Relaxed structures from a DFT study of these cases:
- Al on Zn's site with added H near the interface of amorphous HfO2 on amorphous InGaZn4O7
- Al on Zn's site near the interface of amorphous HfO2 on amorphous InGaZn4O7

They can include metastable forms and reference structures, such as a clean host or a free molecule. Learned potentials proposed many of the starting structures, and made any amorphous part.

A periodic cell (AlGa11Hf40In11O157Zn43, net moment 1 μB), relaxed in r2SCAN:
263
Lattice="11 0 0 0 11 0 0 0 26.5684" pbc="T T T"
O 4.377 8.603 0.114
O 10.935 7.106 0.543
O 2.944 6.457 0.645
In 1.481 2.505 0.856
O 6.754 8.966 0.92
O 9.707 9.486 0.87
Zn 7.33 7.111 1.124
Zn 0.138 10.784 1.064
O 6.17 5.549 1.308
Zn 5.888 1.792 1.446
O 1.869 9.965 1.405
O 1.278 4.469 1.471
Zn 2.864 8.359 1.452
O 5.164 10.976 1.515
In 7.981 10.503 1.592
O 10.857 1.568 2.017
Zn 4.42 6.001 1.971
Zn 3.317 0.048 2.15
Zn 10.165 7.918 2.182
O 7.793 1.443 2.296
O 2.627 1.848 2.48
Zn 5.53 9.141 2.532
O 5.383 3.256 2.566
O 8.898 4.127 2.658
Zn 6.922 4.363 2.694
Ga 9.294 2.361 2.767
O 8.418 7.256 2.78
O 4.228 7.794 2.859
Zn 1.462 5.171 3.221
O 3.445 5.415 3.603
O 0.112 6.517 3.634
O 7.047 9.956 3.579
Zn 0.98 1.84 3.722
In 3.736 3.212 3.751
O 10.263 9.175 3.896
O 4.001 10.565 3.995
In 9.049 5.705 4.115
Zn 5.796 0.246 4.384
O 1.713 3.526 4.435
O 9.959 1.88 4.504
Zn 8.212 8.689 4.456
O 7.096 4.88 4.612
Ga 3.615 7.035 4.606
O 2.194 8.355 4.555
Zn 10.147 10.942 4.704
Ga 0.408 7.959 4.76
O 5.043 2.062 5.027
O 1.276 0.293 5.086
Ga 2.748 10.027 5.164
Zn 6.385 3.363 5.481
O 8.284 7.195 5.669
O 5.066 7.388 5.684
Zn 1.066 4.687 5.92
O 10.069 4.961 5.853
Zn 9.579 3.067 6.102
Zn 6.536 6.144 6.085
O 8.902 10.387 6.088
O 2.406 6.097 6.251
O 6.02 10.847 6.384
Ga 1.194 1.342 6.642
O 0.109 7.94 6.572
O 7.787 2.418 6.73
Zn 5.385 8.981 6.728
Zn 4.693 1.313 6.768
Ga 7.705 0.502 6.928
O 0.472 2.989 6.93
O 5.384 4.514 6.884
O 3.305 9.48 6.878
In 9.488 6.565 7.315
Zn 10.196 9.566 7.343
O 2.87 1.125 7.39
Zn 3.73 5.292 7.469
Zn 2.022 7.67 7.533
O 0.127 0.281 7.72
O 7.676 5.514 7.984
O 6.372 8.339 8.338
In 6.637 3.639 8.411
O 5.25 2.027 8.507
Ga 2.692 10.462 8.46
O 7.738 0.267 8.746
Zn 0.661 3.882 8.716
O 10.714 5.575 8.735
O 9.419 8.398 8.75
O 3.522 6.894 8.838
O 2.625 4.15 8.884
O 1.517 9.072 8.863
Zn 3.341 2.363 9.199
Zn 4.656 8.363 9.418
Ga 0.269 0.926 9.45
Zn 5.794 0.537 9.586
In 6.755 6.457 9.593
O 4.232 10.259 9.586
O 2.075 0.785 9.828
O 10.687 2.596 9.821
In 7.721 9.344 9.799
O 5.379 4.891 10.056
In 10.952 8.933 10.261
O 7.406 3.094 10.432
In 3.329 5.508 10.435
O 10.152 10.884 10.429
Zn 8.315 1.326 10.451
Ga 10.293 5.917 10.461
O 8.447 6.14 10.908
O 6.061 7.999 10.852
O 4.076 2.122 11.055
O 0.542 7.119 11.09
O 6.918 10.988 11.093
Zn 5.601 3.342 11.355
In 3.388 0.005 11.509
O 8.959 8.878 11.516
Zn 8.423 4.274 11.623
O 10.425 4.558 11.733
Zn 10.758 2.621 11.771
O 1.638 9.838 11.946
O 2.304 4.617 12.086
O 3.72 6.891 12.141
Zn 2.106 7.988 12.093
Zn 9.511 10.575 12.306
O 9.119 1.526 12.353
Zn 2.734 2.674 12.386
Zn 8.305 7.405 12.545
Ga 5.195 7.957 12.55
O 4.748 9.751 12.616
Zn 6.433 10.783 12.943
O 1.015 1.839 12.98
Zn 0.662 5.427 13.011
O 5.169 4.01 13.174
O 6.568 7.047 13.431
O 3.709 0.951 13.471
O 8.212 4.11 13.565
Zn 3.535 5.123 13.606
O 1.309 7.251 13.723
Zn 1.131 10.882 13.673
O 6.551 1.62 13.801
Ga 8.283 2.266 13.874
O 10.301 9.723 13.938
Zn 6.5 5.098 13.966
O 9.599 6.812 13.97
Al 10.818 8.035 14.339
O 7.206 9.6 14.309
O 2.951 3.222 14.389
O 10.964 4.324 14.612
Zn 4.113 10.283 14.59
Hf 4.808 2.25 14.671
O 4.53 8.215 14.744
O 2.212 9.752 14.904
Hf 1.139 2.716 14.984
O 9.32 1.505 15.199
Hf 9.28 5.243 15.334
O 3.057 5.776 15.408
Hf 2.623 7.748 15.398
Hf 8.77 10.312 15.43
Hf 6.531 7.858 15.545
O 0.965 0.866 15.581
O 7.273 5.904 15.607
O 4.775 0.703 16.024
O 5.087 3.791 16.031
O 0.531 7.931 15.984
O 8.199 3.755 16.219
O 8.479 8.361 16.165
O 7.551 0.433 16.584
O 10.265 10.003 16.711
O 1.832 3.324 16.81
Hf 1.322 10.305 16.87
O 5.36 6.567 17.007
O 5.864 9.1 17.031
Hf 3.375 4.657 17.113
O 9.801 6.013 17.09
Hf 8.73 2.073 17.236
O 2.86 8.725 17.163
Hf 6.591 4.716 17.371
Hf 10.141 7.995 17.529
Hf 5.825 0.076 17.679
O 10.24 3.513 18.045
O 1.936 0.717 18.082
Hf 4.457 7.918 18.197
O 10.135 1.033 18.33
O 7.227 2.859 18.322
O 2.957 6.235 18.326
Hf 0.887 2.32 18.53
O 4.871 4.281 18.493
O 0.487 9.27 18.617
O 7.676 5.818 18.719
O 8.788 8.658 18.941
O 7.445 0.282 19.044
O 4.663 9.896 18.957
O 5.071 1.504 19.21
O 2.286 3.813 19.223
Hf 9.558 5.116 19.178
O 0.182 6.729 19.218
Hf 9.297 10.623 19.598
O 5.614 7.425 19.829
Hf 4.167 3.251 20.089
Hf 1.79 5.669 20.093
Hf 7.178 2.009 20.335
Hf 7.645 7.693 20.308
O 8.633 3.632 20.369
Hf 1.099 8.843 20.431
O 0.603 2.012 20.523
O 2.712 7.569 20.629
O 2.382 10.367 20.603
Hf 4.347 10.995 20.567
O 10.917 4.667 20.75
O 8.945 1.13 20.87
O 8.94 6.392 20.945
O 10.842 10.366 21.039
O 5.873 3.438 21.109
O 3.327 1.699 21.193
O 3.53 4.99 21.201
O 8.315 9.521 21.286
O 6.138 0.538 21.45
Hf 9.981 2.755 21.585
Hf 4.669 7.371 21.679
Hf 1.568 0.777 21.877
O 4.698 9.444 21.877
O 10.938 7.972 22.04
O 6.688 7.98 22.162
O 1.375 5.918 22.315
Hf 10.176 5.904 22.492
O 5.72 5.882 22.632
O 7.826 2.551 22.665
Hf 6.579 10.038 22.72
O 1.68 3.186 22.924
Hf 9.887 9.87 22.865
O 10.809 1.149 22.962
Hf 6.507 4.072 22.992
O 1.566 9.715 23.002
Hf 2.891 4.628 23.14
O 10.268 3.949 23.216
O 3.551 7.306 23.364
O 8.245 5.487 23.452
Hf 1.517 7.693 23.461
O 4.585 3.474 23.627
O 8.272 10.892 23.551
O 2.367 0.964 23.799
O 8.828 8.264 23.774
Hf 7.088 7.083 24.107
O 5.71 0.597 24.234
Hf 0.494 2.46 24.518
O 10.929 6.722 24.465
O 6.054 8.899 24.5
Hf 7.729 1.497 24.664
O 2.422 5.671 24.834
O 10.748 9.689 24.759
Hf 4.051 1.872 24.865
Zn 9.105 4.145 24.915
O 7.155 3.57 24.981
Hf 1.823 10.418 25.031
O 9.514 2.095 25.122
O 5.579 6.102 25.242
O 2.114 8.395 25.282
Hf 3.888 7.143 25.47
O 2.371 2.922 25.569
O 10.953 4.112 25.738
Hf 9.831 8.101 25.654
O 3.65 0.022 25.778
O 8.164 7.011 25.913
O 0.798 0.886 26.049
Hf 5.547 10.175 26.078
O 7.285 0.369 26.31
Zn 5.892 4.394 26.286
O 5.091 2.595 26.385
Hf 1.078 5.634 26.411

A periodic cell (AlGa11Hf40In11O157Zn43, charge +1), relaxed in r2SCAN:
263
Lattice="11 0 0 0 11 0 0 0 26.5684" pbc="T T T"
O 4.404 8.625 0.141
O 10.962 7.121 0.562
O 2.966 6.487 0.651
In 1.456 2.527 0.847
O 6.798 8.983 0.902
O 9.728 9.499 0.879
Zn 0.168 10.788 1.047
Zn 7.349 7.117 1.11
O 6.184 5.559 1.31
Zn 5.901 1.812 1.431
Zn 2.858 8.38 1.415
O 1.302 4.492 1.488
O 1.865 9.973 1.516
O 5.17 10.994 1.526
In 8.005 10.535 1.573
Zn 4.426 6.015 1.949
O 10.854 1.58 2.033
Zn 3.328 0.075 2.166
Zn 10.171 7.933 2.182
O 7.8 1.46 2.313
O 2.62 1.877 2.483
Zn 5.555 9.164 2.471
O 5.398 3.267 2.583
O 8.906 4.145 2.705
Zn 6.931 4.388 2.695
Ga 9.3 2.379 2.779
O 8.428 7.263 2.799
O 4.262 7.824 2.846
Zn 1.469 5.189 3.236
O 3.449 5.454 3.622
O 7.051 9.971 3.576
Zn 0.987 1.856 3.719
In 3.73 3.235 3.733
O 0.106 6.508 3.691
O 10.257 9.182 3.929
O 3.978 10.601 4.031
In 9.052 5.722 4.154
Zn 5.785 0.243 4.375
Zn 8.196 8.67 4.413
O 9.958 1.906 4.525
O 1.718 3.537 4.472
Ga 3.667 7.113 4.537
O 7.088 4.918 4.625
O 2.194 8.357 4.587
Zn 10.129 10.963 4.692
Ga 0.404 7.966 4.789
O 5.029 2.087 5.031
O 1.256 0.321 5.105
Ga 2.718 10.049 5.176
Zn 6.349 3.402 5.464
O 8.277 7.227 5.703
O 5.035 7.418 5.722
O 10.04 4.986 5.936
Zn 1.038 4.676 5.951
Zn 9.553 3.081 6.115
Zn 6.529 6.188 6.084
O 8.891 10.476 6.106
O 2.32 6.077 6.352
O 5.988 10.864 6.39
O 0.08 7.979 6.6
Ga 1.174 1.372 6.655
O 7.751 2.46 6.741
Zn 4.654 1.327 6.754
Zn 5.326 9.016 6.767
Ga 7.658 0.546 6.936
O 5.382 4.57 6.889
O 3.25 9.515 6.901
O 0.423 2.997 6.993
Zn 10.13 9.597 7.325
O 2.846 1.167 7.416
In 9.482 6.602 7.372
Zn 3.714 5.312 7.469
Zn 1.983 7.638 7.568
O 0.199 0.232 7.756
O 7.675 5.549 8.027
In 6.615 3.672 8.402
O 6.309 8.366 8.379
O 5.225 2.068 8.479
Ga 2.62 10.473 8.471
O 7.694 0.299 8.747
Zn 0.614 3.995 8.77
O 9.383 8.451 8.769
O 2.589 4.162 8.897
O 10.772 5.77 8.906
O 3.531 6.889 8.88
O 1.554 8.996 8.948
Zn 3.296 2.37 9.183
Ga 0.224 0.995 9.449
Zn 4.593 8.39 9.505
Zn 5.706 0.596 9.598
In 6.678 6.482 9.6
O 4.179 10.284 9.579
O 2.017 0.782 9.843
O 10.653 2.66 9.819
In 7.634 9.386 9.795
O 5.36 4.871 10.034
In 10.932 9.034 10.226
Zn 8.237 1.356 10.433
O 7.379 3.126 10.398
In 3.346 5.475 10.443
O 10.098 10.933 10.403
Ga 10.168 6.028 10.601
O 8.325 6.134 10.935
O 5.998 7.975 10.914
O 4.053 2.107 11.021
O 6.823 0.037 11.079
Zn 5.588 3.314 11.341
In 3.337 0.009 11.51
O 0.065 7.411 11.538
O 8.777 8.939 11.52
Zn 8.379 4.272 11.652
Zn 10.724 2.653 11.779
O 10.415 4.606 11.755
O 1.589 9.818 11.926
O 2.3 4.584 12.069
O 3.659 6.869 12.119
Zn 2.207 8.073 12.243
O 9.06 1.586 12.302
Zn 9.379 10.65 12.252
Zn 2.722 2.632 12.397
Zn 8.031 7.462 12.513
O 4.668 9.727 12.577
Ga 5.104 7.935 12.663
Zn 6.36 10.751 12.934
O 0.979 1.827 12.956
O 5.133 3.954 13.133
Zn 0.725 5.286 13.097
Al 10.668 7.931 13.343
O 3.685 0.918 13.454
O 6.439 6.918 13.46
O 8.176 4.08 13.56
Zn 3.541 5.071 13.62
O 10.278 9.659 13.713
Zn 1.05 10.834 13.714
O 6.536 1.583 13.796
O 9.459 6.779 13.839
O 1.248 7.202 13.764
Ga 8.265 2.25 13.896
Zn 6.452 4.986 14.034
O 7.2 9.498 14.181
O 2.924 3.179 14.377
O 10.94 4.292 14.621
Zn 4.059 10.229 14.627
Hf 4.79 2.194 14.668
O 4.513 8.201 14.701
O 2.169 9.66 14.875
Hf 1.117 2.668 14.994
O 9.358 1.437 15.135
Hf 9.273 5.28 15.325
Hf 8.762 10.197 15.326
O 3.059 5.739 15.371
Hf 2.498 7.694 15.492
O 1.02 0.81 15.556
O 7.271 5.848 15.622
Hf 6.465 7.782 15.553
O 4.774 0.66 16.011
O 5.109 3.771 15.966
O 8.425 8.316 16.135
O 8.265 3.704 16.172
O 0.755 7.801 16.364
O 7.576 0.347 16.49
O 10.324 9.906 16.496
O 1.829 3.304 16.791
Hf 1.338 10.253 16.888
O 5.35 6.545 16.985
O 5.87 9.073 17.001
Hf 3.385 4.635 17.089
O 9.803 5.991 17.113
Hf 8.751 1.99 17.186
O 2.969 8.836 17.191
Hf 6.615 4.648 17.359
Hf 10.11 8.01 17.437
Hf 5.874 0.035 17.658
O 1.959 0.707 18.066
O 10.241 3.465 18.055
O 10.18 0.971 18.236
Hf 4.475 7.907 18.205
O 7.245 2.807 18.262
O 2.971 6.228 18.26
O 4.88 4.225 18.45
Hf 0.911 2.3 18.521
O 7.669 5.73 18.699
O 0.296 9.422 18.651
O 8.759 8.652 18.912
O 7.525 0.281 18.963
O 4.779 9.861 18.98
O 5.107 1.472 19.198
O 2.315 3.801 19.198
Hf 9.543 5.066 19.171
O 0.315 6.865 19.341
Hf 9.389 10.578 19.564
O 5.667 7.406 19.829
Hf 4.187 3.216 20.074
Hf 1.849 5.669 20.072
Hf 7.205 1.961 20.287
O 8.638 3.606 20.347
Hf 7.676 7.714 20.319
Hf 1.067 8.748 20.36
O 0.621 1.981 20.512
O 2.398 10.296 20.544
Hf 4.357 10.96 20.549
O 2.791 7.567 20.557
O 10.938 4.657 20.722
O 8.987 1.106 20.822
O 8.977 6.382 20.905
O 5.904 3.401 21.082
O 10.888 10.33 21.06
O 3.326 1.662 21.164
O 3.585 4.993 21.165
O 8.362 9.509 21.282
O 6.172 0.508 21.418
Hf 9.996 2.724 21.571
Hf 4.697 7.38 21.661
Hf 1.582 0.695 21.83
O 4.706 9.443 21.895
O 10.95 7.981 22.066
O 6.71 7.992 22.175
O 1.416 5.953 22.286
Hf 10.229 5.887 22.441
O 5.744 5.876 22.635
O 7.88 2.535 22.653
Hf 6.58 10.048 22.736
O 10.844 1.153 22.94
Hf 6.553 4.063 22.948
Hf 9.886 9.867 22.854
O 1.76 3.284 22.971
O 1.645 9.72 23.004
Hf 2.987 4.704 23.131
O 10.314 3.94 23.194
O 3.564 7.275 23.345
O 8.287 5.495 23.417
Hf 1.532 7.709 23.47
O 4.64 3.479 23.618
O 8.284 10.893 23.553
O 2.36 1.004 23.776
O 8.83 8.278 23.796
Hf 7.115 7.07 24.098
O 5.732 0.583 24.222
Hf 0.559 2.478 24.476
O 10.963 6.717 24.483
O 6.037 8.879 24.514
Hf 7.77 1.517 24.652
O 10.789 9.669 24.739
Hf 4.063 1.897 24.852
Zn 9.154 4.149 24.887
O 2.466 5.688 24.856
O 7.194 3.587 24.951
Hf 1.846 10.44 24.997
O 9.557 2.102 25.098
O 5.601 6.114 25.251
O 2.16 8.421 25.285
Hf 3.924 7.178 25.462
O 2.41 2.911 25.599
Hf 9.854 8.095 25.646
O 0.001 4.104 25.745
O 3.669 0.034 25.76
O 8.196 6.988 25.914
O 0.822 0.884 26.053
Hf 5.565 10.194 26.058
O 7.291 0.402 26.313
Zn 5.923 4.406 26.255
O 5.131 2.606 26.369
Hf 1.103 5.649 26.406

A periodic cell (AlGa11Hf40In11O157Zn43, charge +1), relaxed in r2SCAN:
263
Lattice="11 0 0 0 11 0 0 0 26.5684" pbc="T T T"
O 4.38 8.604 0.126
O 10.943 7.108 0.549
O 2.946 6.463 0.649
In 1.488 2.502 0.85
O 6.765 8.965 0.914
O 9.714 9.489 0.877
Zn 7.335 7.107 1.119
Zn 0.154 10.778 1.058
O 6.173 5.546 1.317
Zn 5.897 1.79 1.434
Zn 2.857 8.36 1.44
O 1.29 4.466 1.475
O 1.858 9.956 1.494
O 5.167 10.974 1.526
In 7.986 10.508 1.582
O 10.866 1.567 2.023
Zn 4.421 6.009 1.961
Zn 3.324 0.047 2.162
Zn 10.172 7.922 2.179
O 7.802 1.438 2.311
O 2.634 1.852 2.482
Zn 5.537 9.143 2.511
O 5.406 3.24 2.587
O 8.907 4.121 2.67
Zn 6.932 4.363 2.693
Ga 9.305 2.356 2.767
O 8.428 7.25 2.785
O 4.239 7.799 2.863
Zn 1.474 5.168 3.22
O 3.455 5.42 3.612
O 7.053 9.95 3.58
Zn 0.99 1.838 3.719
In 3.742 3.212 3.742
O 0.122 6.506 3.651
O 10.264 9.168 3.911
O 4.005 10.573 4.013
In 9.059 5.7 4.117
Zn 5.803 0.239 4.38
O 1.727 3.522 4.446
Zn 8.212 8.668 4.431
O 9.967 1.877 4.51
O 7.105 4.877 4.621
Ga 3.639 7.054 4.586
O 2.202 8.347 4.583
Zn 10.146 10.938 4.702
Ga 0.413 7.954 4.768
O 5.042 2.06 5.035
O 1.28 0.293 5.095
Ga 2.75 10.028 5.171
Zn 6.379 3.362 5.471
O 8.284 7.193 5.674
O 5.061 7.384 5.706
Zn 1.062 4.68 5.925
O 10.065 4.955 5.861
Zn 9.577 3.062 6.099
Zn 6.538 6.143 6.082
O 8.913 10.411 6.105
O 2.385 6.083 6.286
O 6.027 10.846 6.388
Ga 1.196 1.34 6.647
O 0.101 7.939 6.578
O 7.783 2.425 6.739
Zn 5.387 8.985 6.736
Zn 4.69 1.302 6.767
Ga 7.705 0.509 6.94
O 0.468 2.982 6.936
O 5.383 4.514 6.885
O 3.314 9.493 6.886
In 9.486 6.563 7.317
Zn 10.193 9.565 7.346
O 2.872 1.135 7.401
Zn 3.733 5.296 7.47
Zn 2.015 7.656 7.542
O 0.15 0.265 7.731
O 7.668 5.515 7.994
O 6.374 8.342 8.348
In 6.627 3.644 8.412
O 5.258 2.025 8.501
Ga 2.687 10.46 8.463
Zn 0.662 3.88 8.721
O 10.705 5.566 8.732
O 7.737 0.269 8.754
O 3.538 6.89 8.847
O 9.415 8.394 8.752
O 2.627 4.148 8.893
O 1.525 9.058 8.866
Zn 3.342 2.359 9.197
Zn 4.658 8.365 9.437
Ga 0.271 0.921 9.458
Zn 5.787 0.545 9.6
In 6.756 6.463 9.601
O 4.232 10.259 9.585
O 2.076 0.779 9.833
O 10.69 2.591 9.819
In 7.723 9.347 9.806
O 5.387 4.886 10.045
In 10.957 8.932 10.266
O 7.407 3.093 10.418
In 3.337 5.505 10.44
O 10.148 10.877 10.426
Zn 8.312 1.321 10.459
Ga 10.292 5.915 10.46
O 8.448 6.135 10.903
O 6.068 7.995 10.86
O 4.088 2.114 11.041
O 0.545 7.114 11.074
O 6.912 10.983 11.093
Zn 5.607 3.337 11.356
O 8.961 8.873 11.511
In 3.381 10.995 11.511
Zn 8.425 4.27 11.62
O 10.429 4.553 11.722
Zn 10.758 2.618 11.773
O 1.627 9.825 11.929
O 2.313 4.607 12.077
O 3.72 6.897 12.109
Zn 2.104 7.981 12.095
O 9.116 1.52 12.345
Zn 9.515 10.569 12.312
Zn 2.743 2.659 12.383
Zn 8.305 7.406 12.552
Ga 5.19 7.95 12.571
O 4.747 9.746 12.602
Zn 6.429 10.777 12.948
O 1.02 1.826 12.963
Zn 0.663 5.412 13.013
O 5.166 4.007 13.16
O 6.573 7.03 13.424
O 3.709 0.943 13.454
O 8.206 4.097 13.548
Zn 3.528 5.098 13.616
O 1.311 7.231 13.714
Zn 1.127 10.87 13.673
O 6.549 1.616 13.789
Ga 8.283 2.257 13.878
O 10.305 9.708 13.931
Zn 6.498 5.083 13.97
O 9.603 6.799 13.959
Al 10.823 8.02 14.337
O 7.218 9.588 14.292
O 2.949 3.206 14.379
O 10.961 4.305 14.594
Zn 4.11 10.274 14.585
Hf 4.807 2.24 14.671
O 4.536 8.194 14.71
O 2.216 9.73 14.883
Hf 1.136 2.7 14.981
O 9.329 1.489 15.189
Hf 9.282 5.231 15.33
O 3.056 5.761 15.402
Hf 2.628 7.734 15.395
Hf 8.776 10.296 15.432
Hf 6.536 7.846 15.544
O 0.974 0.845 15.562
O 7.277 5.892 15.601
O 4.771 0.689 16.01
O 5.085 3.783 16.018
O 0.54 7.914 15.978
O 8.199 3.736 16.199
O 8.482 8.348 16.161
O 7.552 0.423 16.573
O 10.277 9.987 16.708
O 1.827 3.312 16.8
Hf 1.332 10.292 16.867
O 5.364 6.566 16.996
O 5.862 9.096 17.017
Hf 3.369 4.649 17.118
O 9.803 6.001 17.078
O 2.876 8.724 17.146
Hf 8.73 2.063 17.232
Hf 6.593 4.707 17.365
Hf 10.154 7.979 17.533
Hf 5.826 0.07 17.673
O 10.236 3.503 18.039
O 1.933 0.712 18.072
Hf 4.464 7.911 18.194
O 10.136 1.022 18.325
O 7.231 2.856 18.314
O 2.958 6.237 18.317
Hf 0.884 2.314 18.527
O 4.873 4.276 18.483
O 0.517 9.245 18.609
O 7.678 5.808 18.706
O 8.8 8.653 18.94
O 7.445 0.281 19.035
O 4.67 9.89 18.953
O 5.075 1.502 19.203
O 2.288 3.816 19.206
Hf 9.557 5.107 19.174
O 0.174 6.707 19.203
Hf 9.293 10.621 19.598
O 5.619 7.419 19.828
Hf 4.168 3.252 20.086
Hf 1.787 5.667 20.09
Hf 7.177 2.007 20.33
Hf 7.648 7.694 20.308
O 8.632 3.627 20.369
Hf 1.108 8.851 20.436
O 0.6 2.014 20.519
O 2.712 7.564 20.627
O 2.386 10.375 20.598
Hf 4.352 10.996 20.562
O 10.915 4.664 20.754
O 8.942 1.128 20.87
O 8.937 6.386 20.941
O 10.84 10.365 21.032
O 5.875 3.438 21.106
O 3.329 1.702 21.182
O 3.526 4.982 21.198
O 8.312 9.52 21.285
O 6.139 0.538 21.45
Hf 9.977 2.752 21.587
Hf 4.671 7.371 21.678
Hf 1.571 0.786 21.87
O 4.7 9.443 21.872
O 10.937 7.966 22.039
O 6.69 7.978 22.164
O 1.375 5.915 22.316
Hf 10.175 5.9 22.486
O 5.717 5.881 22.639
O 7.829 2.549 22.669
Hf 6.577 10.035 22.719
O 1.678 3.182 22.922
Hf 9.888 9.87 22.861
O 10.814 1.145 22.965
Hf 6.506 4.07 22.989
O 1.561 9.712 22.986
Hf 2.89 4.625 23.139
O 10.268 3.945 23.221
O 3.551 7.309 23.362
O 8.245 5.485 23.451
Hf 1.516 7.689 23.46
O 4.585 3.471 23.627
O 8.271 10.887 23.554
O 2.389 0.96 23.783
O 8.829 8.263 23.777
Hf 7.091 7.081 24.107
O 5.706 0.596 24.241
Hf 0.489 2.467 24.517
O 10.934 6.72 24.472
O 6.045 8.896 24.502
Hf 7.732 1.499 24.658
O 2.427 5.675 24.837
O 10.753 9.687 24.756
Hf 4.053 1.872 24.866
Zn 9.101 4.149 24.916
O 7.152 3.569 24.981
Hf 1.823 10.423 25.002
O 9.514 2.094 25.129
O 5.582 6.107 25.252
O 2.123 8.408 25.278
Hf 3.892 7.151 25.465
O 2.365 2.922 25.561
O 10.95 4.113 25.746
Hf 9.836 8.098 25.65
O 3.643 0.022 25.788
O 8.172 7.005 25.914
O 0.807 0.88 26.05
Hf 5.543 10.177 26.074
O 7.272 0.384 26.318
Zn 5.889 4.397 26.281
O 5.079 2.604 26.396
Hf 1.08 5.633 26.41
